Relaxed structures: Fm-3m TiN(100) on P-3m1 Hf2N2S(0001)

6 cells of TiN(100) on 5 of Hf2N2S(0001), with [01-1] along [1-100]; the film is strained by +3.3% and −0.6% in the plane and −0.3% along its normal. The learned potential PET-MAD placed the film on the substrate, for up to three pairs of terminations. DFT then relaxed up to 6 Å on each side of the interface, with the rest of the substrate held and the rest of the film rigid, and the same atoms of each slab alone.

The interface (40 Hf, 76 N, 20 S and 36 Ti atoms), relaxed in r2SCAN+rVV10:
172
Lattice="0 6.1848 0 -8.927 -3.0924 0 0 0 50.4" pbc="T T F"
N -5.357 -1.029 6.868
N -7.142 2.063 6.868
N -3.571 2.063 6.868
N -0.001 2.063 6.868
N -1.786 5.155 6.868
Hf -7.142 -2.061 7.401
Hf -5.357 1.032 7.401
Hf -1.786 1.032 7.401
Hf -3.571 4.124 7.401
Hf -0.001 4.124 7.401
S -8.926 -3.09 9.296
S -7.14 0.003 9.296
S -3.57 0.003 9.296
S -5.355 3.095 9.296
S -1.784 3.095 9.296
Hf -5.357 -1.031 11.181
Hf -7.143 2.062 11.181
Hf -3.572 2.062 11.181
Hf -0.001 2.062 11.181
Hf -1.787 5.154 11.181
N -7.142 -2.062 11.631
N -5.356 1.031 11.631
N -1.785 1.031 11.631
N -3.571 4.123 11.631
N 0 4.123 11.631
N -5.356 -1.031 13.351
N -7.142 2.062 13.351
N -3.571 2.062 13.351
N 0 2.062 13.351
N -1.785 5.154 13.351
Hf -7.142 -2.062 13.796
Hf -5.356 1.031 13.796
Hf -1.785 1.031 13.796
Hf -3.571 4.123 13.796
Hf 0 4.123 13.796
S -7.142 0 15.688
S -3.571 0 15.688
S 0 0 15.688
S -5.356 3.092 15.688
S -1.785 3.092 15.688
Hf -5.356 -1.031 17.579
Hf -7.142 2.062 17.579
Hf -3.571 2.062 17.579
Hf 0 2.062 17.579
Hf -1.785 5.154 17.579
N -7.142 -2.062 18.024
N -5.356 1.031 18.024
N -1.785 1.031 18.024
N -3.571 4.123 18.024
N 0 4.123 18.024
N -5.356 -1.031 19.744
N -7.142 2.062 19.744
N -3.571 2.062 19.744
N 0 2.062 19.744
N -1.785 5.154 19.744
Hf -7.142 -2.062 20.189
Hf -5.356 1.031 20.189
Hf -1.785 1.031 20.189
Hf -3.571 4.123 20.189
Hf 0 4.123 20.189
S -7.142 0 22.081
S -3.571 0 22.081
S 0 0 22.081
S -5.356 3.092 22.081
S -1.785 3.092 22.081
Hf -5.356 -1.031 23.973
Hf -7.142 2.062 23.973
Hf -3.571 2.062 23.973
Hf 0 2.062 23.973
Hf -1.785 5.154 23.973
N -7.142 -2.062 24.418
N -5.356 1.031 24.418
N -1.785 1.031 24.418
N -3.571 4.123 24.418
N 0 4.123 24.418
N -5.363 -1.028 26.138
N -7.136 2.063 26.138
N -3.567 2.069 26.148
N -0.006 2.069 26.149
N -1.786 5.142 26.143
Hf -7.144 -2.061 26.579
Hf -8.919 1.039 26.576
Hf -5.353 1.033 26.579
Hf -1.785 1.022 26.576
Hf -3.579 4.131 26.577
S -3.58 -0.014 28.449
S -8.921 3.076 28.447
S -7.14 0.016 28.5
S -5.36 3.113 28.496
S -1.787 3.035 28.564
Hf -1.791 5.172 30.171
Hf -5.441 -0.975 30.337
Hf -7.069 2.115 30.317
Hf -3.499 2.142 30.56
Hf -0.073 2.14 30.562
N -7.278 -2.073 30.855
N -1.783 0.909 30.881
N -5.224 1.03 30.854
N -8.831 1.139 30.859
N -3.677 4.23 30.859
N -3.288 2.344 32.838
N -0.261 2.34 32.836
N -6.183 -0.7 32.936
Ti -7.612 -2.235 32.985
Ti -1.774 0.751 32.964
Ti -7.884 0.904 33.036
Ti -4.867 0.865 32.986
N -6.286 2.399 32.951
Ti -4.593 3.996 33.036
N -3.254 -0.634 33.085
Ti -1.77 3.964 33.07
N -0.295 5.553 33.088
Ti -3.289 2.39 35.038
Ti -0.26 2.39 35.038
N -7.714 -2.225 35.061
Ti -6.199 -0.684 35.056
Ti -3.251 -0.674 35.102
N -7.732 0.861 35.062
N -4.763 0.87 35.062
N -1.774 0.871 35.069
Ti -6.278 2.403 35.061
N -1.776 3.936 35.054
N -4.745 3.952 35.063
Ti -0.301 5.508 35.106
Ti -7.717 -2.218 37.149
Ti -7.74 0.853 37.136
Ti -4.762 0.875 37.149
Ti -4.736 3.947 37.138
Ti -1.772 3.935 37.142
N -6.238 -0.682 37.177
N -3.262 -0.678 37.196
Ti -1.779 0.883 37.161
N -6.24 2.415 37.18
N -3.265 2.406 37.169
N -0.288 2.405 37.169
N -0.287 5.51 37.197
N -7.725 -2.229 39.248
N -7.725 0.864 39.248
N -4.749 0.864 39.248
N -1.774 0.864 39.248
N -4.749 3.956 39.248
N -1.774 3.956 39.248
Ti -6.24 -0.681 39.274
Ti -3.264 -0.681 39.274
Ti -6.24 2.411 39.274
Ti -3.264 2.411 39.274
Ti -0.288 2.411 39.274
Ti -0.288 5.503 39.274
Ti -7.727 -2.23 41.347
Ti -7.727 0.863 41.347
Ti -4.751 0.863 41.347
Ti -1.775 0.863 41.347
Ti -4.751 3.955 41.347
Ti -1.775 3.955 41.347
N -6.237 -0.683 41.366
N -3.261 -0.683 41.366
N -6.237 2.409 41.366
N -3.261 2.409 41.366
N -0.286 2.409 41.366
N -0.286 5.502 41.366
Ti -6.237 -0.684 43.333
Ti -3.261 -0.684 43.333
Ti -6.237 2.409 43.333
Ti -3.261 2.409 43.333
Ti -0.286 2.409 43.333
Ti -0.286 5.501 43.333
N -7.723 -2.228 43.5
N -7.723 0.865 43.5
N -4.748 0.865 43.5
N -1.772 0.864 43.5
N -4.748 3.957 43.5
N -1.772 3.957 43.5

The strained slab of Fm-3m TiN(100) alone (36 N and 36 Ti atoms), relaxed in r2SCAN+rVV10:
72
Lattice="0 6.1848 0 -8.927 -3.0924 0 0 0 24" pbc="T T F"
N -6.239 -0.675 6.722
N -3.264 -0.676 6.722
N -6.239 2.417 6.722
N -3.264 2.417 6.722
N -0.288 2.417 6.722
N -0.288 5.509 6.722
Ti -7.728 -2.222 6.881
Ti -7.727 0.87 6.881
Ti -4.752 0.87 6.881
Ti -1.776 0.871 6.881
Ti -4.752 3.963 6.881
Ti -1.776 3.963 6.881
N -7.726 -2.221 8.845
N -7.728 0.871 8.845
N -4.753 0.871 8.845
N -1.776 0.871 8.845
N -4.751 3.964 8.845
N -1.776 3.963 8.845
Ti -6.24 -0.675 8.885
Ti -3.264 -0.673 8.885
Ti -6.239 2.417 8.885
Ti -3.264 2.415 8.885
Ti -0.288 2.415 8.885
Ti -0.288 5.512 8.885
Ti -7.728 -2.222 10.937
Ti -7.727 0.872 10.938
Ti -4.751 0.871 10.937
Ti -1.776 0.871 10.937
Ti -4.752 3.963 10.938
Ti -1.776 3.963 10.938
N -6.24 -0.675 10.98
N -3.264 -0.676 10.98
N -6.24 2.417 10.98
N -3.264 2.417 10.98
N -0.288 2.418 10.98
N -0.288 5.509 10.98
N -7.726 -2.222 13.039
N -7.726 0.871 13.039
N -4.75 0.871 13.039
N -1.775 0.871 13.039
N -4.75 3.963 13.039
N -1.775 3.963 13.039
Ti -6.241 -0.675 13.065
Ti -3.265 -0.675 13.065
Ti -6.241 2.418 13.065
Ti -3.265 2.418 13.065
Ti -0.289 2.418 13.065
Ti -0.289 5.51 13.065
Ti -7.728 -2.223 15.138
Ti -7.728 0.87 15.138
Ti -4.752 0.87 15.138
Ti -1.776 0.87 15.138
Ti -4.752 3.962 15.138
Ti -1.776 3.962 15.138
N -6.238 -0.676 15.157
N -3.262 -0.676 15.157
N -6.238 2.416 15.157
N -3.262 2.416 15.157
N -0.287 2.416 15.157
N -0.287 5.509 15.157
Ti -6.238 -0.677 17.124
Ti -3.262 -0.677 17.124
Ti -6.238 2.415 17.124
Ti -3.262 2.415 17.124
Ti -0.287 2.415 17.124
Ti -0.287 5.508 17.124
N -7.724 -2.221 17.291
N -7.724 0.871 17.291
N -4.749 0.871 17.291
N -1.773 0.871 17.291
N -4.749 3.964 17.291
N -1.773 3.964 17.291
